Relaxed point defects in Ba3Lu4O9 (R3)

Each is one defect in a periodic cell, named by the atoms that it adds and removes. Nearby atoms may have rearranged, and its site needn't be the most stable one. Unless it was free, the lattice is the bulk crystal's, which may come from another functional.

O in place of one Ba atom (Ba11Lu16O37, charge -3, atomic moments summing to 0.9 μB), loosely relaxed in r2SCAN:
64
Lattice="-5.9994 -3.4638 8.2886 0 6.9275 8.2886 -5.9994 3.4638 -8.2886" pbc="T T T"
Ba -5.979 3.441 -4.384
Ba -8.977 1.679 -2.395
Ba -3.023 1.784 -2.423
O -6.003 1.779 -2.305
O -7.468 4.36 -2.253
O -4.508 4.339 -2.216
Ba -6.046 6.855 -2.23
Lu -6.005 3.474 -0.949
O -7.256 2.31 0.535
O -6.441 5.127 0.548
O -4.317 7.546 0.514
O -9.303 -0.151 0.598
O -3.385 -0.11 0.606
O -1.232 2.284 0.611
O -10.41 2.855 0.567
O -4.375 2.988 0.565
O -7.384 8.207 0.638
Lu -9.009 1.684 1.686
Lu -3.005 1.71 1.695
Lu -5.99 6.941 1.69
Lu -6.016 3.451 2.167
O -4.619 2.189 3.238
O -7.811 2.855 3.215
O -5.631 5.286 3.23
O -2.628 0.067 3.34
O -10.622 2.196 3.293
O -1.754 2.84 3.336
O -4.708 8.037 3.301
O -7.565 7.485 3.352
O -8.796 0.001 3.454
Ba -8.975 5.224 3.932
Ba -6.039 0.015 3.962
Ba -3.071 5.082 3.985
Lu -3.078 1.71 4.821
Lu -8.981 1.779 4.809
Lu -5.953 6.861 4.797
O -9.302 3.533 5.985
O -4.311 6.236 6.039
O -6.255 -1.769 6.091
O -4.403 0.57 6.067
O -7.601 0.804 6.136
O -10.448 6.226 6.13
O -7.539 6.171 6.077
O -2.924 3.389 6.154
O -1.382 5.819 6.162
Lu -8.996 5.183 7.304
Lu -6.037 -0.003 7.35
Lu -3.027 5.14 7.383
Ba -5.97 6.964 8.102
Ba -3.076 1.66 8.19
Ba -8.935 1.791 8.2
O -7.561 4.267 8.738
O -6.337 1.579 8.949
O -4.145 3.96 9.001
Lu -5.967 3.483 10.043
O -6.644 5.659 10.145
Lu -6.008 -0.036 10.477
Lu -8.896 5.164 10.453
Lu -2.99 5.184 10.494
O -5.591 1.756 11.655
O -7.722 3.765 11.716
O -4.593 4.496 11.817
Lu -6.039 3.407 13.13
Ba -5.986 3.446 16.512

O in place of one Ba atom (Ba11Lu16O37, charge -5, atomic moments summing to 0.4 μB), relaxed in r2SCAN:
64
Lattice="-5.9994 -3.4638 8.2886 0 6.9275 8.2886 -5.9994 3.4638 -8.2886" pbc="T T T"
Ba -5.974 3.412 -4.398
Ba -8.981 1.685 -2.362
Ba -2.996 1.784 -2.426
O -6.028 1.769 -2.329
O -7.456 4.361 -2.284
O -4.505 4.281 -2.248
Ba -6.039 6.918 -2.151
Lu -6.003 3.472 -0.976
O -6.242 5.166 0.432
O -4.556 7.74 0.374
O -7.282 2.387 0.498
O -10.427 2.705 0.477
O -4.411 2.896 0.541
O -9.172 -0.134 0.596
O -3.335 -0.089 0.576
O -1.246 2.302 0.613
O -7.496 8.128 0.627
Lu -8.97 1.706 1.69
Lu -3.003 1.705 1.692
Lu -6.035 6.95 1.673
Lu -6.033 3.473 2.144
O -4.565 2.298 3.244
O -5.634 5.293 3.213
O -4.681 8.004 3.237
O -2.707 0.044 3.333
O -10.562 2.167 3.259
O -7.64 2.622 3.302
O -1.719 2.763 3.311
O -7.544 7.588 3.388
O -8.838 -0.048 3.527
Ba -3.013 5.076 3.949
Ba -6.067 0.132 3.971
Ba -9.013 5.227 3.976
Lu -3.06 1.719 4.815
Lu -8.984 1.757 4.825
Lu -5.953 6.864 4.776
O -9.338 3.501 5.997
O -4.285 6.279 5.989
O -6.251 -1.739 6.077
O -4.4 0.598 6.075
O -2.914 3.449 6.08
O -7.471 6.13 6.11
O -7.622 0.823 6.212
O -1.363 5.888 6.231
O -10.414 6.306 6.181
Lu -8.969 5.147 7.326
Lu -6.023 -0.013 7.379
Lu -3.054 5.176 7.356
Ba -3.096 1.712 8.188
Ba -8.981 1.774 8.217
Ba -11.933 6.88 8.244
Ba -5.963 6.969 8.177
O -7.806 4.004 8.757
O -4.297 4.113 8.862
O -6.229 1.569 9.004
Lu -6.062 3.62 9.976
O -6.571 5.786 10.224
Lu -8.813 5.198 10.449
Lu -5.96 -0.033 10.505
Lu -3.049 5.157 10.47
O -7.701 3.772 11.736
O -4.554 4.318 11.771
O -5.726 1.574 11.928
Lu -6.025 3.407 13.131

O in place of one Lu atom (Ba12Lu15O37, charge +1), loosely relaxed in r2SCAN:
64
Lattice="-5.9994 -3.4638 8.2886 0 6.9275 8.2886 -5.9994 3.4638 -8.2886" pbc="T T T"
Ba -5.979 3.424 -4.281
O -5.884 1.739 -2.207
O -7.521 4.196 -2.236
O -4.592 4.391 -2.172
Ba -8.95 1.732 -2.058
Ba -3.019 1.777 -2.061
Ba -5.965 6.9 -2.023
Lu -6.017 3.45 -0.709
Ba -5.999 0.034 0.006
Ba -8.95 5.179 0.012
Ba -3.049 5.169 0.02
O -7.529 2.273 0.275
O -4.245 2.743 0.313
O -6.287 5.358 0.287
O -9.342 -0.095 0.639
O -3.356 -0.097 0.606
O -1.199 2.263 0.6
O -4.279 7.576 0.589
O -7.347 8.253 0.65
O -10.407 2.975 0.66
Lu -2.958 1.744 1.649
Lu -8.997 1.727 1.731
Lu -6.028 6.94 1.667
O -5.737 3.634 2.872
O -2.902 0.179 3.348
O -1.842 2.898 3.278
O -7.586 7.385 3.327
O -4.671 7.752 3.349
O -8.806 -0.006 3.429
O -10.618 2.281 3.391
O -7.743 2.595 3.405
O -5.778 4.961 3.386
O -4.74 2.864 3.521
Ba -6.021 0.069 4.003
Ba -8.971 5.104 3.988
Ba -2.953 5.249 4.032
Lu -9.047 1.681 4.885
Lu -2.926 1.757 4.906
Lu -6.012 6.951 4.907
O -5.784 -1.69 6.108
O -4.599 1.094 6.106
O -4.607 5.871 6.137
O -10.539 5.95 6.107
O -7.57 6.165 6.136
O -1.571 6.248 6.13
O -7.61 0.706 6.171
O -8.873 3.421 6.16
O -2.723 3.469 6.181
Ba -6.03 3.466 6.32
Lu -5.992 0.016 7.411
Lu -8.998 5.194 7.412
Lu -2.972 5.209 7.423
Ba -11.951 6.932 8.251
O -6.404 1.656 8.889
O -4.21 4.022 8.898
O -7.367 4.676 8.87
Lu -5.985 3.465 10.039
Lu -6.014 0.022 10.514
Lu -9.001 5.142 10.506
Lu -3.026 5.214 10.521
O -5.595 1.829 11.618
O -7.58 3.962 11.606
O -4.794 4.655 11.598
Lu -5.968 3.49 13.131

O in place of one Lu atom (Ba12Lu15O37, charge -1), loosely relaxed in r2SCAN:
64
Lattice="-5.9994 -3.4638 8.2886 0 6.9275 8.2886 -5.9994 3.4638 -8.2886" pbc="T T T"
Ba -6.046 3.416 -4.243
O -5.9 1.698 -2.186
O -7.621 4.125 -2.184
O -4.666 4.378 -2.181
Ba -8.952 1.694 -1.981
Ba -3.037 1.78 -2.045
Ba -5.935 6.869 -2.003
Lu -6.038 3.435 -0.691
Ba -11.956 0.041 -0.005
Ba -5.996 0.029 -0.002
Ba -3.084 5.12 0.01
Ba -8.947 5.168 0.017
O -7.533 2.201 0.26
O -4.251 2.665 0.265
O -6.307 5.366 0.288
O -9.392 -0.111 0.645
O -3.359 -0.124 0.642
O -1.252 2.287 0.579
O -10.41 2.989 0.62
O -4.233 7.501 0.623
O -7.32 8.263 0.677
Lu -2.996 1.739 1.673
Lu -6.01 6.93 1.699
Lu -8.977 1.757 1.771
O -5.03 3.939 2.657
O -10.732 2.125 3.323
O -1.827 2.855 3.291
O -7.589 7.374 3.34
O -8.642 0.017 3.384
O -2.937 0.161 3.372
O -7.926 2.813 3.408
O -5.665 5.064 3.415
O -4.727 7.934 3.359
O -4.719 2.789 3.539
Ba -6.011 0.052 3.979
Ba -8.983 5.121 3.977
Ba -2.924 5.22 4.033
Lu -9.076 1.67 4.842
Lu -2.946 1.768 4.909
Lu -5.99 6.938 4.893
Ba -6.16 3.461 5.92
O -5.792 -1.666 6.103
O -4.658 1.176 6.085
O -4.576 5.881 6.143
O -7.55 6.107 6.122
O -7.62 0.728 6.151
O -8.951 3.409 6.181
O -2.651 3.47 6.191
O -10.556 5.958 6.157
O -1.579 6.28 6.176
Lu -6.001 0.057 7.404
Lu -8.99 5.177 7.436
Lu -2.971 5.189 7.44
O -6.455 1.641 8.928
O -7.353 4.722 8.919
O -4.162 3.987 8.962
Lu -6 3.452 10.028
Lu -6.029 -0.02 10.515
Lu -8.993 5.171 10.522
Lu -3.022 5.192 10.543
O -7.592 3.942 11.625
O -4.8 4.626 11.613
O -5.638 1.788 11.656
Lu -5.976 3.483 13.152

O in place of one Lu atom (Ba12Lu15O37, charge -3), loosely relaxed in r2SCAN:
64
Lattice="-5.9994 -3.4638 8.2886 0 6.9275 8.2886 -5.9994 3.4638 -8.2886" pbc="T T T"
Ba -6.041 3.523 -4.228
Ba -9.415 1.523 -2.508
Ba -2.629 1.492 -2.508
Ba -5.99 7.29 -2.35
O -5.599 1.801 -2.106
O -7.758 3.976 -2.071
O -4.788 4.755 -2.083
Lu -6.053 3.49 -0.847
Ba -5.923 0.062 0.042
Ba -3.106 5.23 0.049
O -3.322 -0.027 0.623
O -10.408 2.901 0.572
O -4.312 7.536 0.621
O -9.417 -0.06 0.676
O -7.189 2.276 0.746
O -1.206 2.302 0.716
O -4.397 3.04 0.73
O -6.493 5.092 0.737
O -7.44 8.134 0.66
Lu -9.019 1.732 1.773
Lu -2.981 1.763 1.787
Lu -6.061 6.952 1.782
Lu -6.003 3.467 2.298
O -4.868 8.142 3.324
O -2.626 0.123 3.358
O -10.602 2.272 3.367
O -4.567 2.264 3.395
O -7.731 2.779 3.438
O -5.711 5.33 3.414
O -8.749 0.048 3.455
O -1.671 2.87 3.464
O -7.685 7.526 3.459
Ba -6.096 0.081 4.041
Ba -2.98 5.15 4.033
Ba -8.759 5.159 4.161
Lu -9.068 1.749 4.946
Lu -3.023 1.709 4.939
Lu -5.967 7.024 4.926
O -4.56 5.917 6.121
O -5.955 -1.609 6.174
O -7.78 0.634 6.23
O -4.723 1.149 6.179
O -2.823 3.408 6.222
O -8.7 3.469 6.239
O -10.416 5.957 6.185
O -1.579 6.046 6.161
O -7.488 6.294 6.267
Ba -5.977 3.53 6.546
Lu -6.095 0.053 7.44
Lu -3.003 5.187 7.432
Lu -8.947 5.243 7.481
Ba -3.084 1.734 8.382
O -4.399 4.126 8.821
O -6.566 1.717 8.94
O -7.342 4.794 8.986
Lu -6.049 3.558 10.301
Lu -5.961 -0.015 10.453
Lu -9.102 5.221 10.496
Lu -3.026 5.273 10.482
O -4.592 1.801 10.713
O -4.83 4.928 11.51
O -7.872 3.887 11.573
O -5.66 1.78 11.772
Ba -6.007 3.482 16.329

O in place of one Lu atom (Ba12Lu15O37, charge -5), relaxed in r2SCAN:
64
Lattice="-5.9994 -3.4638 8.2886 0 6.9275 8.2886 -5.9994 3.4638 -8.2886" pbc="T T T"
Ba -5.994 3.363 -4.211
O -7.528 4.1 -2.169
O -5.64 1.765 -2.118
O -4.654 4.61 -2.118
Ba -8.926 1.795 -2.033
Ba -2.925 1.799 -1.991
Ba -5.918 6.957 -1.929
Lu -5.918 3.518 -0.684
Ba -5.987 0.045 0.011
Ba -11.813 0.117 0.118
O -10.369 2.458 0.068
O -7.389 2.225 0.183
O -4.073 2.918 0.313
O -6.348 5.428 0.261
O -1.166 2.33 0.626
O -4.217 7.521 0.609
O -3.406 -0.067 0.673
O -7.316 8.278 0.704
O -9.145 -0.136 0.846
Lu -8.89 2.013 1.666
Lu -2.965 1.799 1.766
Lu -5.988 6.874 1.788
O -9.575 4.065 2.053
O -10.618 1.806 3.158
O -4.754 8.024 3.306
O -2.599 0.073 3.36
O -7.567 2.285 3.426
O -4.371 2.324 3.399
O -1.58 2.826 3.362
O -5.673 5.374 3.431
O -7.57 7.538 3.429
O -8.689 -0.372 3.919
Ba -5.985 0.091 3.926
Ba -2.961 5.094 3.964
Ba -9.001 5.343 4.02
Lu -9.061 1.623 4.813
Lu -2.86 1.735 4.844
Lu -5.923 6.969 4.899
Ba -6.002 3.42 5.208
O -6.081 -1.611 5.977
O -4.566 1.034 6.03
O -8.915 3.547 6.041
O -2.687 3.511 6.116
O -4.518 5.907 6.145
O -1.546 6.247 6.241
O -7.501 6.288 6.236
O -7.601 0.9 6.251
O -10.499 6.142 6.29
Lu -5.975 0.038 7.367
Lu -2.976 5.2 7.447
Lu -8.895 5.205 7.472
Ba -3.001 1.696 8.214
Ba -8.908 1.782 8.274
O -7.292 4.634 8.941
O -6.23 1.575 8.988
O -4.14 4.032 8.971
Lu -5.919 3.404 10.051
Lu -2.957 5.215 10.535
Lu -5.754 -0.01 10.552
Lu -8.962 5.164 10.625
O -7.583 3.775 11.566
O -4.722 4.54 11.658
O -5.73 1.706 11.896
Lu -6.024 3.468 13.198

O in place of one Lu atom (Ba12Lu15O37, charge -2, atomic moments summing to 0.9 μB), loosely relaxed in r2SCAN:
64
Lattice="-5.9994 -3.4638 8.2886 0 6.9275 8.2886 -5.9994 3.4638 -8.2886" pbc="T T T"
Ba -5.939 3.402 -4.239
O -5.786 1.712 -2.16
O -7.572 4.093 -2.209
O -4.636 4.443 -2.139
Ba -8.991 1.749 -1.988
Ba -3.017 1.783 -1.983
Ba -5.961 6.858 -2.02
Lu -6.022 3.446 -0.697
Ba -0.008 0.028 0.034
Ba -6.012 0.065 0.019
Ba -3.089 5.141 0.031
Ba -8.942 5.152 -0.024
O -4.21 2.719 0.232
O -6.304 5.388 0.224
O -7.548 2.224 0.265
O -3.412 -0.143 0.599
O -1.247 2.298 0.605
O -4.231 7.519 0.62
O -7.36 8.197 0.614
O -9.434 -0.093 0.681
O -10.418 3.023 0.677
Lu -3.07 1.717 1.718
Lu -6.02 6.908 1.67
Lu -8.998 1.778 1.783
O -5.026 4.527 3.029
O -2.484 0.079 3.279
O -4.612 1.938 3.338
O -1.869 2.927 3.288
O -6.228 5.236 3.271
O -7.578 7.425 3.345
O -8.766 0.036 3.414
O -10.723 2.225 3.391
O -7.903 2.807 3.413
O -4.69 7.82 3.354
Ba -6.103 -0.076 3.985
Ba -9.036 5.157 3.985
Ba -2.763 5.285 4.026
Lu -2.944 1.682 4.82
Lu -9.077 1.708 4.875
Lu -6.019 6.961 4.9
Ba -6.008 3.345 5.389
O -4.631 5.767 6.036
O -7.601 0.725 6.14
O -4.561 1.032 6.147
O -2.73 3.427 6.118
O -5.811 -1.7 6.198
O -8.881 3.458 6.16
O -10.582 5.911 6.196
O -7.62 6.271 6.165
O -1.596 6.253 6.199
Lu -6.008 0.075 7.441
Lu -3.055 5.137 7.407
Lu -8.961 5.182 7.446
O -6.482 1.656 8.984
O -4.168 3.957 8.977
O -7.358 4.783 8.997
Lu -5.988 3.474 10.046
Lu -6.064 -0.01 10.53
Lu -9.011 5.185 10.533
Lu -2.965 5.186 10.524
O -5.717 1.82 11.694
O -7.522 4.099 11.696
O -4.702 4.589 11.681
Lu -5.951 3.498 13.211

O in place of one Lu atom (Ba12Lu15O37, charge -4, atomic moments summing to 0.9 μB), relaxed in r2SCAN:
64
Lattice="-5.9994 -3.4638 8.2886 0 6.9275 8.2886 -5.9994 3.4638 -8.2886" pbc="T T T"
Ba -6.035 3.538 -4.25
Ba -9.396 1.543 -2.477
Ba -2.68 1.528 -2.464
Ba -6.006 7.317 -2.357
O -5.594 1.787 -2.108
O -7.75 3.961 -2.106
O -4.777 4.736 -2.098
Lu -6.053 3.482 -0.859
Ba -3.101 5.208 0.047
Ba -5.919 0.036 0.061
O -10.413 2.879 0.528
O -3.306 -0.039 0.628
O -4.282 7.519 0.641
O -9.405 -0.047 0.666
O -7.194 2.277 0.727
O -1.231 2.351 0.688
O -4.401 3.018 0.707
O -6.459 5.088 0.717
O -7.417 8.116 0.652
Lu -9.029 1.761 1.764
Lu -2.975 1.758 1.788
Lu -6.037 6.938 1.785
Lu -6 3.46 2.299
O -4.849 8.144 3.335
O -8.758 0.101 3.424
O -2.628 0.086 3.362
O -4.608 2.185 3.36
O -10.614 2.296 3.372
O -7.755 2.828 3.419
O -1.713 2.79 3.422
O -5.656 5.322 3.399
O -7.645 7.511 3.45
Ba -6.108 -0.034 4.039
Ba -2.856 5.212 4.042
Ba -8.856 5.203 4.13
Lu -3.038 1.706 4.914
Lu -9.064 1.768 4.928
Lu -5.96 7.003 4.919
O -4.559 5.921 6.135
O -5.94 -1.606 6.179
O -7.778 0.633 6.201
O -4.727 1.153 6.16
O -2.803 3.42 6.193
O -8.704 3.469 6.246
O -10.421 5.944 6.207
O -1.601 6.111 6.228
O -7.489 6.303 6.278
Ba -5.987 3.519 6.616
Lu -6.09 0.063 7.443
Lu -3.013 5.177 7.443
Lu -8.936 5.236 7.497
Ba -3.073 1.74 8.367
O -4.399 4.163 8.846
O -6.563 1.761 8.855
O -7.336 4.78 9.016
Lu -5.99 3.465 10.398
Lu -5.938 0.073 10.478
O -4.439 1.795 10.538
Lu -9.079 5.239 10.507
Lu -3.01 5.238 10.485
O -4.751 4.839 11.588
O -7.816 4.039 11.656
O -6.173 1.715 11.867
Ba -6.005 3.512 16.343

Ba in place of one O atom (Ba13Lu16O35, charge +2), relaxed in r2SCAN:
64
Lattice="-5.9994 -3.4638 8.2886 0 6.9275 8.2886 -5.9994 3.4638 -8.2886" pbc="T T T"
Ba -6.151 3.629 -4.33
Ba -3.395 1.681 -3.312
O -5.967 1.682 -2.262
Ba -8.915 1.702 -2.171
O -4.432 4.231 -2.176
Ba -5.878 6.842 -2.139
O -7.52 4.189 -1.997
Lu -5.898 3.365 -0.861
Ba -2.281 1.884 -0.569
Ba -3.077 5.342 0.032
Ba -8.78 5.392 0.154
O -9.158 0.033 0.444
O -4.361 7.694 0.431
O -6.142 5.12 0.524
O -7.468 8.138 0.579
O -7.088 2.301 0.694
O -3.41 -0.045 0.812
O -4.22 2.932 0.824
O -10.231 3.25 0.848
Lu -6.02 6.966 1.671
Lu -8.886 1.807 1.776
Lu -3.114 1.622 2.235
Lu -5.901 3.517 2.25
O -4.918 8.304 3.063
O -8.576 0.075 3.248
O -5.471 5.379 3.241
O -7.724 7.272 3.232
O -7.627 2.868 3.419
O -10.512 2.319 3.507
O -4.565 2.417 3.637
O -1.646 2.669 3.56
O -2.957 -0.038 3.691
Ba -9.168 5.1 3.909
Ba -2.905 5.083 3.984
Ba -5.918 0.041 4.109
Lu -6.11 6.879 4.729
Lu -8.896 1.663 4.886
Lu -2.937 1.796 5.149
Ba -6.033 3.54 6.026
O -4.629 5.916 6.041
O -7.592 6.11 5.971
O -8.894 3.413 6.107
O -10.637 5.914 6.076
O -7.48 0.666 6.245
O -2.591 3.602 6.215
O -5.656 -1.649 6.335
O -1.76 6.644 6.266
O -4.539 1.332 6.409
Lu -8.984 5.199 7.241
Lu -3.048 5.301 7.417
Lu -5.736 0.175 7.554
Ba -6.05 6.86 8.224
Ba -11.79 6.675 8.356
O -7.445 4.56 8.765
O -4.353 4.11 8.905
O -6.578 1.509 9.095
Lu -6.1 3.417 10.063
Lu -8.984 5.271 10.219
Lu -3.116 5.147 10.544
Lu -5.967 -0.034 10.668
O -7.741 4.012 11.546
O -4.88 4.56 11.656
O -5.885 1.807 11.814
Lu -6.066 3.558 13.225

Ba in place of one O atom (Ba13Lu16O35, charge +4), relaxed in r2SCAN:
64
Lattice="-5.9994 -3.4638 8.2886 0 6.9275 8.2886 -5.9994 3.4638 -8.2886" pbc="T T T"
Ba -6.149 3.579 -4.335
Ba -3.41 1.739 -3.028
O -6.022 1.721 -2.263
Ba -8.925 1.702 -2.15
O -4.449 4.254 -2.185
O -7.489 4.324 -2.09
Ba -5.829 6.852 -1.999
Lu -5.93 3.394 -0.896
Ba -1.954 1.955 -0.309
Ba -3.103 5.324 0.012
Ba -8.724 5.349 0.148
O -9.117 -0.004 0.516
O -6.097 5.136 0.523
O -4.325 7.698 0.508
O -7.412 8.045 0.508
O -7.241 2.408 0.622
O -4.327 2.805 0.689
O -3.364 -0.124 0.75
O -10.49 2.98 0.777
Lu -5.988 6.946 1.712
Lu -8.937 1.783 1.784
Lu -3.483 1.458 2.181
Lu -6.006 3.523 2.204
O -1.646 2.324 2.67
O -7.673 7.333 3.24
O -4.816 8.206 3.194
O -8.617 0.094 3.306
O -5.57 5.323 3.284
O -7.723 2.928 3.372
O -10.565 2.312 3.54
O -4.698 2.408 3.622
O -3.064 -0.07 3.693
Ba -2.961 5.204 3.862
Ba -9.153 5.18 3.997
Ba -6.011 -0.092 4.082
Lu -6.09 6.917 4.736
Lu -8.92 1.694 4.886
Lu -2.943 1.831 5.037
Ba -6.036 3.63 5.861
O -2.46 3.714 5.911
O -4.551 5.989 6.012
O -7.563 6.119 6.013
O -8.87 3.42 6.148
O -10.625 5.943 6.208
O -5.652 -1.56 6.348
O -7.512 0.639 6.265
O -4.428 1.52 6.422
O -1.703 6.794 6.47
Lu -8.913 5.183 7.33
Lu -5.69 0.352 7.438
Lu -2.986 5.278 7.368
Ba -6.05 6.899 8.198
Ba -11.675 6.605 8.431
O -4.299 4.022 8.917
O -7.405 4.574 8.868
O -6.604 1.451 9.115
Lu -6.066 3.413 10.091
Lu -8.949 5.257 10.347
Lu -3.114 5.085 10.531
Lu -5.903 0.056 10.713
O -7.666 4.098 11.695
O -4.819 4.452 11.693
O -5.929 1.79 11.901
Lu -6.07 3.557 13.306

Ba in place of one O atom (Ba13Lu16O35, charge -2), loosely relaxed in r2SCAN:
64
Lattice="-5.9994 -3.4638 8.2886 0 6.9275 8.2886 -5.9994 3.4638 -8.2886" pbc="T T T"
Ba -5.81 3.552 -4.35
O -5.58 1.574 -2.294
O -7.675 3.789 -2.268
O -4.612 4.445 -2.127
Ba -5.916 6.962 -2.099
Ba -2.889 1.749 -1.99
Ba -9.58 2.036 -1.032
Lu -6.025 3.309 -0.958
Ba -8.806 5.36 0.034
Ba -3.255 5.362 0.106
O -3.151 -0.022 0.309
O -6.163 5.149 0.335
O -7.491 7.878 0.293
O -4.38 7.83 0.394
O -4.376 2.834 0.573
O -9.292 0.066 0.74
O -1.13 2.238 0.733
O -7.253 2.427 0.697
O -10.275 3.342 1.036
Lu -6.01 6.997 1.583
Lu -2.987 1.661 1.765
Lu -8.881 1.837 2.003
Lu -5.884 3.544 2.188
O -5.059 5.412 2.89
O -3.203 0.024 3.223
O -4.782 8.163 3.169
O -1.595 2.442 3.445
O -4.482 2.494 3.438
O -8.73 0.103 3.506
O -10.497 2.404 3.555
O -7.517 2.793 3.552
Ba -9.226 4.987 3.934
Ba -2.692 4.99 3.879
Ba -5.949 0.015 4.056
Lu -5.67 6.748 4.602
Ba -8.32 8.193 4.713
Lu -3.047 1.566 4.9
Lu -8.971 1.744 5.017
O -4.456 5.666 5.838
O -7.313 5.851 5.799
O -2.618 3.33 6.042
Ba -6.044 3.473 6.123
O -1.482 6.145 6.076
O -10.387 6.317 6.124
O -6.161 -1.591 6.199
O -9.012 3.53 6.207
O -4.669 1.112 6.324
O -7.686 0.842 6.41
Lu -2.974 5.105 7.202
Lu -8.899 5.379 7.324
Lu -6.144 0.154 7.611
Ba -5.986 6.915 8.12
Ba -0.132 6.745 8.308
O -4.448 4.088 8.597
O -7.454 4.682 8.833
O -6.683 1.634 9.188
Lu -6.062 3.527 10.01
Lu -3.168 5.29 10.164
Lu -8.994 5.296 10.482
Lu -6.013 -0.028 10.662
O -4.601 4.276 11.531
O -7.543 4.132 11.611
O -5.89 1.711 11.91
Lu -5.953 3.606 13.157

Ba in place of one O atom (Ba13Lu16O35, charge +3, atomic moments summing to 0.4 μB), relaxed in r2SCAN:
64
Lattice="-5.9994 -3.4638 8.2886 0 6.9275 8.2886 -5.9994 3.4638 -8.2886" pbc="T T T"
Ba -6.153 3.598 -4.33
Ba -3.418 1.695 -3.218
O -5.972 1.687 -2.257
Ba -8.905 1.701 -2.176
O -4.424 4.215 -2.181
Ba -5.851 6.842 -2.07
O -7.499 4.228 -2.037
Lu -5.902 3.367 -0.872
Ba -2.132 1.932 -0.509
Ba -3.098 5.349 0.018
Ba -8.752 5.394 0.145
O -9.145 0.021 0.467
O -6.123 5.126 0.514
O -4.36 7.699 0.451
O -7.455 8.114 0.563
O -7.118 2.316 0.67
O -3.372 -0.049 0.785
O -4.233 2.911 0.789
O -10.268 3.236 0.848
Lu -6.014 6.958 1.687
Lu -8.897 1.805 1.774
Lu -3.26 1.583 2.234
Lu -5.945 3.517 2.225
O -4.886 8.271 3.096
O -7.709 7.3 3.239
O -8.584 0.074 3.266
O -1.722 2.627 3.346
O -5.508 5.352 3.257
O -7.674 2.895 3.391
O -10.544 2.286 3.515
O -4.657 2.366 3.621
O -2.985 -0.053 3.681
Ba -9.159 5.126 3.932
Ba -2.911 5.112 3.937
Ba -5.949 -0.01 4.098
Lu -6.103 6.887 4.731
Lu -8.905 1.668 4.88
Lu -2.922 1.815 5.111
Ba -6.046 3.568 5.945
O -4.607 5.931 6.03
O -7.587 6.115 5.981
O -8.901 3.415 6.109
O -2.532 3.642 6.124
O -10.647 5.916 6.124
O -7.469 0.67 6.242
O -1.758 6.719 6.321
O -5.645 -1.623 6.372
O -4.498 1.416 6.418
Lu -8.962 5.193 7.268
Lu -3.03 5.299 7.401
Lu -5.691 0.248 7.52
Ba -6.045 6.854 8.221
Ba -11.744 6.636 8.38
O -7.441 4.544 8.794
O -4.344 4.087 8.904
O -6.643 1.434 9.124
Lu -6.095 3.399 10.067
Lu -8.973 5.262 10.258
Lu -3.118 5.128 10.534
Lu -5.944 0 10.706
O -7.715 4.028 11.587
O -4.866 4.517 11.66
O -5.879 1.795 11.839
Lu -6.064 3.559 13.251

Lu in place of one O atom (Ba12Lu17O35, charge +1), loosely relaxed in r2SCAN:
64
Lattice="-5.9994 -3.4638 8.2886 0 6.9275 8.2886 -5.9994 3.4638 -8.2886" pbc="T T T"
Ba -5.861 3.46 -4.283
Ba -9.145 2.036 -3.227
O -7.365 4.502 -2.308
Ba -6.028 6.924 -2.282
Ba -2.848 1.716 -2.072
O -6.468 1.651 -1.994
O -4.49 4.231 -2.037
Lu -6.058 3.458 -0.848
Lu -8.328 1.096 -0.737
O -2.981 -0.045 0.406
O -4.417 2.847 0.549
O -7.365 7.927 0.454
O -1.181 2.397 0.55
O -6.481 4.943 0.725
O -4.215 7.395 0.73
O -9.468 -0.055 0.764
O -7.249 2.041 0.823
O -10.311 2.948 0.818
Lu -2.906 1.748 1.659
Lu -6.035 6.793 1.78
Lu -9.095 1.726 2.081
Lu -6.004 3.343 2.28
O -2.402 0.119 3.128
O -4.577 2.083 3.231
O -1.814 3.054 3.223
O -7.642 7.402 3.253
O -8.899 -0.006 3.545
O -7.664 2.664 3.517
O -5.801 5.164 3.478
O -4.789 7.924 3.469
O -10.636 2.399 3.608
Ba -3.111 5.304 3.936
Ba -6.171 0.054 3.97
Ba -8.931 5.072 3.964
Lu -2.957 1.807 4.717
Lu -6.115 6.915 4.93
Lu -8.984 1.672 5.059
O -5.976 -1.748 6.038
O -4.508 0.973 5.999
O -3.025 3.499 5.972
O -1.481 6.051 5.993
O -7.477 0.721 6.233
Ba -5.948 3.353 6.227
O -10.533 5.915 6.178
O -4.576 6.108 6.179
O -8.769 3.413 6.251
Lu -2.939 5.167 7.259
Lu -5.778 -0.093 7.394
Lu -9.036 5.065 7.5
Ba -3.02 1.739 8.183
Ba -0.064 6.873 8.234
Ba -8.866 1.577 8.374
Ba -5.655 6.724 8.536
O -6.188 1.683 8.813
O -4.301 4.188 8.755
O -7.412 4.702 8.977
Lu -5.966 3.492 10.006
Lu -2.898 5.188 10.274
Lu -5.962 0.084 10.5
Lu -9.047 5.13 10.587
O -4.772 4.766 11.436
O -5.525 1.891 11.574
O -7.594 3.985 11.665
Lu -5.947 3.44 13.088
